Relaxed structures from a DFT study of these cases:
- the reaction O-H* + MoO2Cl2 → O-MoO2Cl* + HCl at a full inhibitor layer of benzotriazole (bound by benzotriazole + OH* → C6H4N3* + H2O; 2.1 per nm²), less one molecule per cell, on amorphous SiO2 with 4.1 OH per nm²
- MoO2Cl2 adsorbed on a full inhibitor layer of benzotriazole (bound by benzotriazole + OH* → C6H4N3* + H2O; 2.1 per nm²), less one molecule per cell, on amorphous SiO2 with 4.1 OH per nm²
- the reaction [C6H4N3]* + MoO2Cl2 → Cl* + [C6H4N3]MoO2Cl at a full inhibitor layer of benzotriazole (bound by benzotriazole + OH* → C6H4N3* + H2O; 2.1 per nm²), less one molecule per cell, on amorphous SiO2 with 4.1 OH per nm²
- the reaction [C6H4N3]* + MoO2Cl2 → Cl* + [C6H4N3]MoO2Cl at a full inhibitor layer of benzotriazole (bound by benzotriazole + OH* → C6H4N3* + H2O; 2.1 per nm²) on amorphous SiO2 with 4.1 OH per nm²
- the reaction O-H* + MoO2Cl2 → O-MoO2Cl* + HCl at a full inhibitor layer of benzotriazole (bound by benzotriazole + OH* → C6H4N3* + H2O; 2.1 per nm²) on amorphous SiO2 with 4.1 OH per nm²
- MoO2Cl2 adsorbed on a full inhibitor layer of benzotriazole (bound by benzotriazole + OH* → C6H4N3* + H2O; 2.1 per nm²) on amorphous SiO2 with 4.1 OH per nm²

They can include metastable forms and reference structures, such as a clean host or a free molecule. Learned potentials proposed many of the starting structures, and made any amorphous part.

A slab (C12H18N6O58Si29), relaxed in r2SCAN+rVV10 with the first 34 atoms held:
123
Lattice="12.0481 0 0 -0.1842 12.0409 0 0 0 27.5" pbc="T T F"
H 6.495 8.504 6
H 1.397 2.37 6.221
H 5.891 4.253 6.189
H 11.44 11.547 6.235
O 0.269 11.591 6.618
O 0.771 2.226 6.933
O 8.161 3.645 7.092
H 10.633 4.226 7.212
Si 6.606 3.958 7.436
Si 6.571 8.685 7.449
Si 0.771 0.764 7.654
O 7.192 10.182 7.743
H 2.94 4.14 7.884
Si 9.444 3.98 8.027
O 5.941 2.668 8.148
O 7.549 7.546 8.092
O 5.076 8.57 8.086
O 2.237 0.405 8.21
O 6.488 5.182 8.481
O 9.145 0.083 8.704
O 11.695 0.874 8.784
O 9.067 5.368 8.81
O 3.884 10.753 8.875
O 9.703 2.679 8.951
Si 7.654 6.183 8.968
Si 7.948 10.878 9
Si 3.326 0.06 9.347
Si 10.2 1.178 9.301
Si 4.285 9.267 9.312
O 8.806 9.659 9.647
O 2.968 8.441 9.835
O 6.863 11.426 10.101
O 5.329 9.28 10.562
O 2.308 11.819 10.685
Si 3.009 4.305 9.332
O 3.003 5.899 9.476
O 4.466 1.165 9.655
Si 5.355 2.515 9.662
O 4.379 3.75 9.985
O 1.797 3.61 10.156
O 7.31 6.447 10.523
Si 2.845 7.028 10.589
O 6.516 2.606 10.801
O 10.346 1.111 10.899
Si 9.208 9.481 11.212
O 1.408 6.801 11.312
O 11.716 3.314 11.541
O 10.686 10.023 11.489
O 4.134 7.037 11.589
O 9.012 3.193 11.743
Si 1.287 3.337 11.672
O 9.026 7.961 11.711
Si 7.11 11.474 11.716
Si 10.435 2.4 11.883
Si 7.683 7.089 11.948
Si 4.977 8.4 11.919
Si 7.597 2.423 11.992
Si 2.003 0.304 12.131
O 7.965 0.853 12.057
O 8.177 10.344 12.092
O 1.936 1.937 12.209
O 0.327 11.811 12.352
O 6.417 7.952 12.519
O 1.687 4.587 12.657
Si 1.173 6.137 12.784
Si 11.43 10.6 12.803
O 5.887 11.295 12.762
O 3.999 9.263 12.87
O 8.032 5.961 13.049
O 2.776 11.649 13.239
O 0.227 9.335 13.338
O 10.683 1.858 13.371
O 11.716 6.15 13.407
O 7.101 2.754 13.5
O 1.949 7.203 13.752
Si 3.365 10.307 13.937
O 10.362 11.256 13.859
Si 10.271 0.711 14.412
Si 1.153 8.5 14.375
Si 5.97 11.259 14.418
Si 8.542 5.9 14.574
O 8.796 1.061 14.921
Si 7.38 1.865 14.855
O 9.717 6.96 14.876
O 2.271 9.548 14.865
O 4.539 10.732 14.945
O 6.252 0.732 14.954
O 9.092 4.462 15.006
Si 11.299 6.558 14.957
O 7.18 10.373 14.984
H 7.089 9.423 15.168
O 0.121 7.849 15.447
H 8.58 3.858 15.591
N 7.095 6.305 15.552
N 11.423 0.952 15.734
N 0.507 0.241 15.763
N 6.228 5.311 15.788
N 6.652 7.527 15.843
H 11.148 4.547 15.917
H 6.758 3.676 16.021
O 11.635 5.377 16.003
O 7.333 2.87 16.121
C 5.139 5.921 16.281
C 5.411 7.315 16.337
N 11.392 2.054 16.489
C 1.278 0.919 16.631
H 3.69 4.33 16.606
C 3.903 5.388 16.682
H 2.967 11.855 16.719
C 4.463 8.209 16.863
H 4.664 9.269 16.929
C 2.589 0.667 17.076
C 0.548 2.053 17.09
C 2.977 6.285 17.154
C 3.263 7.672 17.26
H 1.995 5.932 17.445
H 2.495 8.327 17.652
C 3.118 1.562 17.972
C 1.106 2.952 18.016
H 4.127 1.414 18.338
C 2.384 2.685 18.441
H 0.548 3.811 18.367
H 2.859 3.35 19.153

A slab (C12H18N6O58Si29), relaxed in r2SCAN+rVV10 with the first 34 atoms held:
123
Lattice="12.0481 0 0 -0.1842 12.0409 0 0 0 27.5" pbc="T T F"
H 6.495 8.504 6
H 1.397 2.37 6.221
H 5.891 4.253 6.189
H 11.44 11.547 6.235
O 0.269 11.591 6.618
O 0.771 2.226 6.933
O 8.161 3.645 7.092
H 10.633 4.226 7.212
Si 6.606 3.958 7.436
Si 6.571 8.685 7.449
Si 0.771 0.764 7.654
O 7.192 10.182 7.743
H 2.94 4.14 7.884
Si 9.444 3.98 8.027
O 5.941 2.668 8.148
O 7.549 7.546 8.092
O 5.076 8.57 8.086
O 2.237 0.405 8.21
O 6.488 5.182 8.481
O 9.145 0.083 8.704
O 11.695 0.874 8.784
O 9.067 5.368 8.81
O 3.884 10.753 8.875
O 9.703 2.679 8.951
Si 7.654 6.183 8.968
Si 7.948 10.878 9
Si 3.326 0.06 9.347
Si 10.2 1.178 9.301
Si 4.285 9.267 9.312
O 8.806 9.659 9.647
O 2.968 8.441 9.835
O 6.863 11.426 10.101
O 5.329 9.28 10.562
O 2.308 11.819 10.685
Si 3.007 4.298 9.331
O 2.999 5.894 9.471
O 4.466 1.165 9.654
Si 5.359 2.514 9.666
O 4.377 3.748 9.985
O 1.794 3.605 10.157
O 7.302 6.455 10.519
Si 2.851 7.025 10.581
O 6.512 2.606 10.811
O 10.338 1.109 10.901
Si 9.209 9.482 11.213
O 1.412 6.801 11.308
O 11.709 3.308 11.549
O 10.691 10.009 11.502
O 4.14 7.031 11.581
Si 1.281 3.324 11.67
O 9.02 7.963 11.716
Si 7.107 11.474 11.715
O 9.001 3.187 11.757
Si 10.422 2.395 11.89
Si 7.674 7.094 11.943
Si 4.974 8.4 11.917
Si 7.578 2.428 12.023
Si 2.001 0.293 12.135
O 7.942 0.855 12.081
O 8.187 10.355 12.089
O 1.93 1.928 12.213
O 0.326 11.796 12.352
O 6.412 7.955 12.522
O 1.692 4.578 12.655
O 5.876 11.252 12.74
Si 1.191 6.131 12.773
Si 11.42 10.6 12.819
O 3.98 9.247 12.864
O 8.025 5.955 13.031
O 2.772 11.637 13.246
O 10.682 1.847 13.374
O 11.74 6.127 13.417
O 0.21 9.332 13.374
O 7.076 2.777 13.52
O 1.958 7.194 13.751
Si 3.371 10.298 13.939
O 10.351 11.261 13.871
Si 10.232 0.716 14.42
Si 1.163 8.493 14.379
Si 5.983 11.25 14.397
Si 8.56 5.856 14.538
O 9.015 4.35 14.838
O 6.254 0.72 14.903
O 8.775 1.098 14.938
Si 7.344 1.908 14.9
Si 11.308 6.546 14.948
O 9.728 6.911 14.905
O 2.281 9.533 14.875
O 4.554 10.713 14.936
O 7.2 10.375 14.966
H 7.144 9.417 15.119
H 9.677 4.187 15.526
O 0.146 7.815 15.457
N 7.162 6.313 15.556
N 0.54 0.387 15.679
N 11.385 0.963 15.746
N 6.778 7.559 15.838
N 6.291 5.357 15.874
O 11.434 5.302 15.986
H 6.839 3.703 16.1
H 0.218 4.845 16.135
O 7.13 2.772 16.224
C 5.254 6.014 16.417
C 5.565 7.399 16.411
H 3.275 0.234 16.466
C 1.279 1.105 16.544
N 11.269 2.013 16.562
C 2.634 0.989 16.904
H 3.809 4.47 16.911
C 4.038 5.528 16.924
C 4.675 8.338 16.961
H 4.907 9.393 16.977
C 0.448 2.119 17.104
C 3.171 6.465 17.427
C 3.49 7.849 17.452
C 3.108 1.892 17.825
H 2.214 6.149 17.827
H 2.766 8.539 17.868
H 4.149 1.85 18.12
C 0.949 3.024 18.059
C 2.273 2.888 18.402
H 0.309 3.772 18.512
H 2.704 3.558 19.137

A slab (C12Cl2H18MoN6O60Si29), relaxed in r2SCAN+rVV10 with the first 34 atoms held:
128
Lattice="12.0481 0 0 -0.1842 12.0409 0 0 0 27.5" pbc="T T F"
H 6.495 8.504 6
H 1.397 2.37 6.221
H 5.891 4.253 6.189
H 11.44 11.547 6.235
O 0.269 11.591 6.618
O 0.771 2.226 6.933
O 8.161 3.645 7.092
H 10.633 4.226 7.212
Si 6.606 3.958 7.436
Si 6.571 8.685 7.449
Si 0.771 0.764 7.654
O 7.192 10.182 7.743
H 2.94 4.14 7.884
Si 9.444 3.98 8.027
O 5.941 2.668 8.148
O 7.549 7.546 8.092
O 5.076 8.57 8.086
O 2.237 0.405 8.21
O 6.488 5.182 8.481
O 9.145 0.083 8.704
O 11.695 0.874 8.784
O 9.067 5.368 8.81
O 3.884 10.753 8.875
O 9.703 2.679 8.951
Si 7.654 6.183 8.968
Si 7.948 10.878 9
Si 3.326 0.06 9.347
Si 10.2 1.178 9.301
Si 4.285 9.267 9.312
O 8.806 9.659 9.647
O 2.968 8.441 9.835
O 6.863 11.426 10.101
O 5.329 9.28 10.562
O 2.308 11.819 10.685
Si 3.006 4.301 9.33
O 2.985 5.894 9.478
O 4.465 1.169 9.658
Si 5.355 2.52 9.665
O 4.381 3.758 9.982
O 1.805 3.582 10.15
O 7.296 6.458 10.515
Si 2.844 7.027 10.59
O 6.505 2.623 10.82
O 10.333 1.103 10.9
Si 9.216 9.484 11.211
O 1.41 6.797 11.321
O 11.721 3.302 11.529
O 10.703 9.998 11.5
O 4.138 7.034 11.581
O 9.012 3.198 11.731
Si 1.294 3.314 11.666
O 9.015 7.968 11.708
Si 7.108 11.474 11.716
Si 10.431 2.401 11.87
Si 7.667 7.101 11.938
Si 4.969 8.403 11.921
Si 7.593 2.444 12.006
Si 2.009 0.282 12.141
O 7.926 0.866 12.083
O 8.208 10.375 12.088
O 1.933 1.916 12.219
O 0.333 11.787 12.366
O 6.412 7.971 12.52
O 1.702 4.565 12.646
O 5.883 11.248 12.746
Si 1.184 6.111 12.783
Si 11.44 10.573 12.819
O 3.976 9.246 12.871
O 8.007 5.964 13.026
O 2.765 11.62 13.259
O 10.672 1.864 13.359
O 11.724 6.082 13.408
O 0.226 9.31 13.373
O 7.149 2.793 13.535
O 1.945 7.17 13.764
O 10.383 11.249 13.876
Si 3.362 10.279 13.962
Si 10.299 0.71 14.403
Si 1.153 8.461 14.403
Si 5.974 11.238 14.405
Si 8.444 5.986 14.575
Si 7.4 1.834 14.828
O 9.705 6.963 14.828
O 6.241 0.738 14.877
O 8.817 1.039 14.921
Si 11.265 6.52 14.928
O 2.277 9.505 14.893
O 4.552 10.705 14.947
O 7.218 10.417 14.974
O 8.851 4.519 15.073
H 7.171 9.482 15.271
N 7.047 6.579 15.495
O 0.11 7.782 15.452
N 11.47 1.01 15.698
H 8.267 4.081 15.715
N 6.083 5.678 15.68
H 11.271 4.399 15.763
N 0.416 0.156 15.945
O 11.494 5.316 16
N 6.808 7.806 15.97
O 7.309 2.704 16.219
N 11.573 2.223 16.263
C 5.127 6.359 16.336
C 5.587 7.691 16.533
H 3.511 4.933 16.621
C 1.233 0.849 16.757
C 3.863 5.943 16.788
C 0.671 2.142 16.965
C 4.809 8.631 17.233
H 2.707 11.545 17.171
C 2.456 0.481 17.346
H 10.165 5.318 17.4
C 3.108 6.882 17.445
H 5.162 9.639 17.407
C 3.582 8.203 17.675
C 1.313 3.092 17.78
H 2.12 6.619 17.804
H 0.883 4.072 17.943
O 6.355 0.675 18.043
Mo 7.197 2.128 18.017
C 3.067 1.423 18.135
Cl 9.153 5.338 18.221
H 2.942 8.891 18.215
C 2.502 2.709 18.35
H 4.01 1.188 18.611
Cl 9.207 1.739 18.946
O 6.297 3.228 18.915
H 3.039 3.405 18.984

A slab (C12ClH17MoN6O60Si29), relaxed in r2SCAN+rVV10 with the first 34 atoms held:
126
Lattice="12.0481 0 0 -0.1842 12.0409 0 0 0 27.5" pbc="T T F"
H 6.495 8.504 6
H 1.397 2.37 6.221
H 5.891 4.253 6.189
H 11.44 11.547 6.235
O 0.269 11.591 6.618
O 0.771 2.226 6.933
O 8.161 3.645 7.092
H 10.633 4.226 7.212
Si 6.606 3.958 7.436
Si 6.571 8.685 7.449
Si 0.771 0.764 7.654
O 7.192 10.182 7.743
H 2.94 4.14 7.884
Si 9.444 3.98 8.027
O 5.941 2.668 8.148
O 7.549 7.546 8.092
O 5.076 8.57 8.086
O 2.237 0.405 8.21
O 6.488 5.182 8.481
O 9.145 0.083 8.704
O 11.695 0.874 8.784
O 9.067 5.368 8.81
O 3.884 10.753 8.875
O 9.703 2.679 8.951
Si 7.654 6.183 8.968
Si 7.948 10.878 9
Si 3.326 0.06 9.347
Si 10.2 1.178 9.301
Si 4.285 9.267 9.312
O 8.806 9.659 9.647
O 2.968 8.441 9.835
O 6.863 11.426 10.101
O 5.329 9.28 10.562
O 2.308 11.819 10.685
Si 3.005 4.303 9.331
O 2.994 5.897 9.471
O 4.467 1.167 9.657
Si 5.353 2.519 9.663
O 4.378 3.754 9.982
O 1.8 3.596 10.155
O 7.306 6.447 10.522
Si 2.844 7.026 10.587
O 6.508 2.622 10.814
O 10.332 1.099 10.901
Si 9.218 9.482 11.21
O 1.409 6.797 11.311
O 11.721 3.292 11.539
O 10.706 10 11.486
O 4.139 7.032 11.579
O 9.017 3.194 11.73
Si 1.293 3.323 11.672
O 9.016 7.966 11.709
Si 7.11 11.47 11.714
Si 10.433 2.39 11.88
Si 7.67 7.098 11.946
Si 4.968 8.401 11.918
Si 7.597 2.441 11.996
Si 2.008 0.291 12.139
O 7.925 0.863 12.085
O 8.207 10.371 12.086
O 1.941 1.925 12.215
O 0.329 11.801 12.362
O 6.411 7.97 12.517
O 1.687 4.578 12.651
O 5.882 11.248 12.742
Si 1.173 6.128 12.78
Si 11.439 10.58 12.807
O 3.975 9.251 12.862
O 8.005 5.981 13.061
O 2.771 11.63 13.253
O 10.659 1.852 13.372
O 11.713 6.139 13.394
O 0.236 9.324 13.357
O 7.153 2.795 13.526
O 1.952 7.185 13.752
O 10.359 11.24 13.85
Si 3.361 10.285 13.951
Si 10.274 0.69 14.406
Si 1.158 8.476 14.391
Si 5.971 11.231 14.398
Si 8.452 6.038 14.608
Si 7.378 1.823 14.813
O 9.718 7.002 14.842
O 6.218 0.733 14.877
O 8.793 1.039 14.926
Si 11.281 6.545 14.94
O 2.28 9.518 14.886
O 4.553 10.698 14.942
O 7.217 10.416 14.969
O 8.858 4.601 15.194
H 7.149 9.488 15.289
N 7.042 6.622 15.524
O 0.125 7.813 15.451
H 8.155 4.076 15.612
N 11.419 0.93 15.728
N 6.109 5.687 15.71
N 0.423 0.12 15.876
H 11.07 4.519 15.903
O 11.565 5.346 15.975
N 6.746 7.844 15.976
O 7.234 2.753 16.158
C 5.115 6.34 16.339
N 11.467 2.098 16.383
C 5.521 7.691 16.523
H 3.547 4.857 16.614
C 1.221 0.798 16.718
C 3.859 5.882 16.773
C 0.594 2.038 17.036
H 2.765 11.553 17.014
C 4.697 8.607 17.202
C 2.476 0.455 17.256
C 3.056 6.801 17.399
H 5.011 9.628 17.371
C 3.478 8.14 17.624
H 2.069 6.505 17.735
C 1.214 2.97 17.889
Mo 6.952 2.58 18.007
C 3.06 1.376 18.089
H 0.744 3.919 18.114
H 2.802 8.812 18.139
O 6.559 0.989 18.377
C 2.439 2.618 18.398
H 4.023 1.156 18.532
O 5.653 3.532 18.487
Cl 8.805 3.2 19.118
H 2.965 3.302 19.052

A slab (C12H18N6O58Si29), relaxed in r2SCAN+rVV10 with the first 34 atoms held:
123
Lattice="12.0481 0 0 -0.1842 12.0409 0 0 0 27.5" pbc="T T F"
H 6.495 8.504 6
H 1.397 2.37 6.221
H 5.891 4.253 6.189
H 11.44 11.547 6.235
O 0.269 11.591 6.618
O 0.771 2.226 6.933
O 8.161 3.645 7.092
H 10.633 4.226 7.212
Si 6.606 3.958 7.436
Si 6.571 8.685 7.449
Si 0.771 0.764 7.654
O 7.192 10.182 7.743
H 2.94 4.14 7.884
Si 9.444 3.98 8.027
O 5.941 2.668 8.148
O 7.549 7.546 8.092
O 5.076 8.57 8.086
O 2.237 0.405 8.21
O 6.488 5.182 8.481
O 9.145 0.083 8.704
O 11.695 0.874 8.784
O 9.067 5.368 8.81
O 3.884 10.753 8.875
O 9.703 2.679 8.951
Si 7.654 6.183 8.968
Si 7.948 10.878 9
Si 3.326 0.06 9.347
Si 10.2 1.178 9.301
Si 4.285 9.267 9.312
O 8.806 9.659 9.647
O 2.968 8.441 9.835
O 6.863 11.426 10.101
O 5.329 9.28 10.562
O 2.308 11.819 10.685
Si 3.009 4.299 9.331
O 3.003 5.895 9.468
O 4.466 1.165 9.655
Si 5.359 2.513 9.666
O 4.377 3.746 9.986
O 1.794 3.61 10.158
O 7.304 6.454 10.52
Si 2.852 7.025 10.58
O 6.512 2.605 10.811
O 10.339 1.111 10.901
Si 9.209 9.483 11.213
O 1.413 6.795 11.303
O 11.711 3.31 11.549
O 10.689 10.012 11.503
O 4.139 7.031 11.581
Si 1.282 3.325 11.67
O 9.021 7.964 11.716
Si 7.106 11.475 11.715
O 9.001 3.188 11.755
Si 10.422 2.398 11.89
Si 7.675 7.095 11.943
Si 4.974 8.4 11.917
Si 7.578 2.429 12.023
Si 1.999 0.294 12.135
O 7.942 0.855 12.082
O 8.185 10.354 12.089
O 1.93 1.928 12.213
O 0.324 11.798 12.354
O 6.412 7.955 12.522
O 1.694 4.577 12.659
O 5.875 11.252 12.738
Si 1.191 6.13 12.77
Si 11.415 10.605 12.822
O 3.979 9.247 12.863
O 8.026 5.958 13.034
O 2.771 11.637 13.244
O 10.679 1.855 13.376
O 11.74 6.12 13.416
O 0.2 9.336 13.382
O 7.076 2.779 13.519
O 1.953 7.199 13.744
Si 3.369 10.297 13.938
O 10.344 11.268 13.87
Si 10.229 0.723 14.422
Si 1.158 8.494 14.381
Si 5.982 11.25 14.396
Si 8.557 5.862 14.543
O 9.003 4.353 14.85
O 6.254 0.72 14.899
O 8.775 1.108 14.947
Si 7.341 1.912 14.901
Si 11.309 6.538 14.947
O 9.73 6.91 14.911
O 2.279 9.533 14.874
O 4.553 10.714 14.934
O 7.199 10.376 14.965
H 7.143 9.418 15.121
H 9.666 4.2 15.538
O 0.146 7.807 15.458
N 7.157 6.32 15.555
N 0.548 0.384 15.65
N 11.395 0.964 15.741
N 6.772 7.566 15.837
N 6.282 5.364 15.865
H 0.17 4.73 16.011
O 11.438 5.29 15.981
H 6.828 3.707 16.097
O 7.114 2.775 16.223
H 3.298 0.224 16.382
C 5.241 6.021 16.401
C 5.555 7.406 16.402
C 1.303 1.09 16.511
N 11.296 2.006 16.569
C 2.665 0.971 16.843
H 3.783 4.48 16.865
C 4.018 5.536 16.892
C 4.663 8.344 16.95
H 4.897 9.398 16.973
C 0.485 2.101 17.095
C 3.149 6.473 17.393
C 3.473 7.856 17.431
C 3.156 1.861 17.766
H 2.186 6.157 17.778
H 2.748 8.545 17.844
H 4.204 1.819 18.038
C 1.004 2.993 18.052
C 2.333 2.85 18.372
H 0.374 3.739 18.523
H 2.778 3.51 19.106

A slab (C12H18N6O58Si29), relaxed in r2SCAN+rVV10 with the first 34 atoms held:
123
Lattice="12.0481 0 0 -0.1842 12.0409 0 0 0 27.5" pbc="T T F"
H 6.495 8.504 6
H 1.397 2.37 6.221
H 5.891 4.253 6.189
H 11.44 11.547 6.235
O 0.269 11.591 6.618
O 0.771 2.226 6.933
O 8.161 3.645 7.092
H 10.633 4.226 7.212
Si 6.606 3.958 7.436
Si 6.571 8.685 7.449
Si 0.771 0.764 7.654
O 7.192 10.182 7.743
H 2.94 4.14 7.884
Si 9.444 3.98 8.027
O 5.941 2.668 8.148
O 7.549 7.546 8.092
O 5.076 8.57 8.086
O 2.237 0.405 8.21
O 6.488 5.182 8.481
O 9.145 0.083 8.704
O 11.695 0.874 8.784
O 9.067 5.368 8.81
O 3.884 10.753 8.875
O 9.703 2.679 8.951
Si 7.654 6.183 8.968
Si 7.948 10.878 9
Si 3.326 0.06 9.347
Si 10.2 1.178 9.301
Si 4.285 9.267 9.312
O 8.806 9.659 9.647
O 2.968 8.441 9.835
O 6.863 11.426 10.101
O 5.329 9.28 10.562
O 2.308 11.819 10.685
Si 3.01 4.294 9.33
O 3.008 5.891 9.463
O 4.468 1.164 9.653
Si 5.361 2.512 9.668
O 4.379 3.745 9.986
O 1.796 3.599 10.153
O 7.3 6.446 10.521
Si 2.854 7.022 10.572
O 6.508 2.603 10.822
O 10.333 1.109 10.9
Si 9.197 9.472 11.217
O 1.413 6.795 11.288
O 11.71 3.306 11.546
O 10.679 9.989 11.516
O 4.136 7.03 11.579
Si 1.282 3.318 11.666
O 9.006 7.952 11.723
Si 7.102 11.476 11.715
O 8.998 3.189 11.757
Si 10.42 2.396 11.888
Si 7.656 7.089 11.949
Si 4.966 8.402 11.915
Si 7.578 2.427 12.033
Si 1.986 0.287 12.132
O 7.942 0.853 12.088
O 8.175 10.349 12.09
O 1.927 1.922 12.213
O 0.305 11.796 12.316
O 6.405 7.967 12.515
O 1.7 4.573 12.645
O 5.863 11.266 12.732
Si 1.195 6.124 12.751
Si 11.416 10.602 12.818
O 3.973 9.249 12.862
O 7.962 5.952 13.056
O 2.741 11.618 13.249
O 10.671 1.852 13.372
O 11.738 6.125 13.376
O 0.228 9.351 13.38
O 7.089 2.776 13.536
O 1.957 7.187 13.732
Si 3.36 10.289 13.944
O 10.355 11.265 13.878
Si 10.241 0.721 14.428
Si 1.167 8.482 14.373
Si 5.975 11.251 14.389
Si 8.55 5.834 14.539
O 9.73 6.895 14.847
O 6.267 0.713 14.911
Si 7.351 1.908 14.92
O 9.006 4.328 14.859
Si 11.306 6.532 14.908
O 2.295 9.502 14.892
O 7.177 10.343 14.943
O 4.543 10.726 14.932
O 8.786 1.103 14.958
H 7.09 9.375 14.993
O 0.143 7.793 15.437
N 0.634 0.583 15.456
H 9.75 4.208 15.472
N 11.434 0.997 15.715
N 7.249 6.29 15.673
N 6.69 7.5 15.705
H 3.463 0.834 15.76
O 11.414 5.273 15.924
C 1.402 1.412 16.185
H 0.206 4.875 16.181
C 2.803 1.509 16.291
O 7.065 2.72 16.26
H 7.132 3.692 16.36
N 11.318 2.043 16.539
N 6.85 5.441 16.62
C 5.842 7.435 16.754
H 4.871 9.38 16.845
C 0.542 2.319 16.874
C 3.298 2.523 17.074
H 4.372 2.649 17.154
C 5.947 6.14 17.33
C 4.966 8.398 17.286
C 1.07 3.323 17.709
C 2.441 3.411 17.78
H 0.421 3.981 18.275
H 2.89 4.183 18.393
C 4.233 8.019 18.384
C 5.199 5.775 18.461
H 3.544 8.726 18.828
H 5.303 4.794 18.907
C 4.352 6.73 18.968
H 3.757 6.504 19.844

A slab (C12Cl2H18MoN6O60Si29), relaxed in r2SCAN+rVV10 with the first 34 atoms held:
128
Lattice="12.0481 0 0 -0.1842 12.0409 0 0 0 27.5" pbc="T T F"
H 6.495 8.504 6
H 1.397 2.37 6.221
H 5.891 4.253 6.189
H 11.44 11.547 6.235
O 0.269 11.591 6.618
O 0.771 2.226 6.933
O 8.161 3.645 7.092
H 10.633 4.226 7.212
Si 6.606 3.958 7.436
Si 6.571 8.685 7.449
Si 0.771 0.764 7.654
O 7.192 10.182 7.743
H 2.94 4.14 7.884
Si 9.444 3.98 8.027
O 5.941 2.668 8.148
O 7.549 7.546 8.092
O 5.076 8.57 8.086
O 2.237 0.405 8.21
O 6.488 5.182 8.481
O 9.145 0.083 8.704
O 11.695 0.874 8.784
O 9.067 5.368 8.81
O 3.884 10.753 8.875
O 9.703 2.679 8.951
Si 7.654 6.183 8.968
Si 7.948 10.878 9
Si 3.326 0.06 9.347
Si 10.2 1.178 9.301
Si 4.285 9.267 9.312
O 8.806 9.659 9.647
O 2.968 8.441 9.835
O 6.863 11.426 10.101
O 5.329 9.28 10.562
O 2.308 11.819 10.685
Si 3.014 4.298 9.333
O 3.007 5.893 9.474
O 4.469 1.165 9.659
Si 5.367 2.512 9.672
O 4.383 3.745 9.989
O 1.801 3.608 10.163
O 7.278 6.464 10.51
Si 2.852 7.026 10.583
O 6.521 2.609 10.824
O 10.336 1.099 10.904
Si 9.208 9.463 11.21
O 1.414 6.803 11.307
O 11.712 3.292 11.543
O 10.699 9.975 11.483
O 4.136 7.035 11.587
Si 1.28 3.324 11.672
O 9 7.946 11.715
Si 7.111 11.458 11.713
O 9.02 3.158 11.812
Si 10.444 2.364 11.92
Si 7.636 7.1 11.938
Si 4.956 8.414 11.919
Si 7.583 2.413 12.043
Si 2 0.296 12.132
O 7.932 0.84 12.087
O 8.205 10.354 12.087
O 1.94 1.93 12.217
O 0.323 11.799 12.336
O 6.398 7.99 12.517
O 1.675 4.58 12.662
O 5.876 11.211 12.725
Si 1.167 6.135 12.768
Si 11.432 10.582 12.787
O 3.942 9.256 12.852
O 7.905 5.939 13.024
O 0.26 9.337 13.329
O 2.747 11.641 13.267
O 10.771 1.817 13.397
O 11.704 6.165 13.365
O 7.078 2.743 13.548
O 1.947 7.172 13.766
Si 3.353 10.295 13.949
O 10.383 11.236 13.858
Si 1.154 8.48 14.375
Si 6.008 11.169 14.379
Si 10.327 0.691 14.46
Si 8.491 5.877 14.514
O 9.646 6.982 14.757
O 6.353 0.628 14.896
O 8.846 1.079 14.913
Si 7.405 1.853 14.907
O 8.977 4.39 14.872
Si 11.22 6.585 14.889
O 2.272 9.52 14.893
O 7.178 10.225 14.924
O 4.556 10.697 14.927
H 4.527 2.299 14.971
H 2.765 4.045 15.111
H 7.038 9.268 15.065
H 9.779 4.381 15.432
O 0.084 7.833 15.417
N 7.145 6.285 15.619
N 6.569 7.484 15.707
C 3.836 2.307 15.803
C 2.862 3.275 15.866
O 11.247 5.338 15.894
Cl 11.585 0.843 16.071
O 7.136 2.658 16.253
H 7.037 3.637 16.265
N 6.576 5.323 16.344
H -0.033 4.93 16.4
C 5.539 7.291 16.558
H 4.779 0.601 16.699
H 4.545 9.217 16.737
C 3.971 1.31 16.798
C 1.99 3.204 16.955
C 5.546 5.928 16.959
C 4.56 8.179 17.039
N 0.905 3.968 17.264
C 3.112 1.221 17.871
C 2.104 2.183 17.928
C 4.59 5.413 17.85
C 3.621 7.654 17.892
H 4.616 4.375 18.157
N 0.389 3.476 18.35
C 3.636 6.292 18.295
H 2.838 8.297 18.276
H 3.208 0.45 18.624
Cl 9.29 2.62 18.672
N 1.076 2.402 18.789
H 2.869 5.948 18.979
Mo 11.261 2.032 19.605
O 11.275 0.353 19.667
O 11.294 2.583 21.188
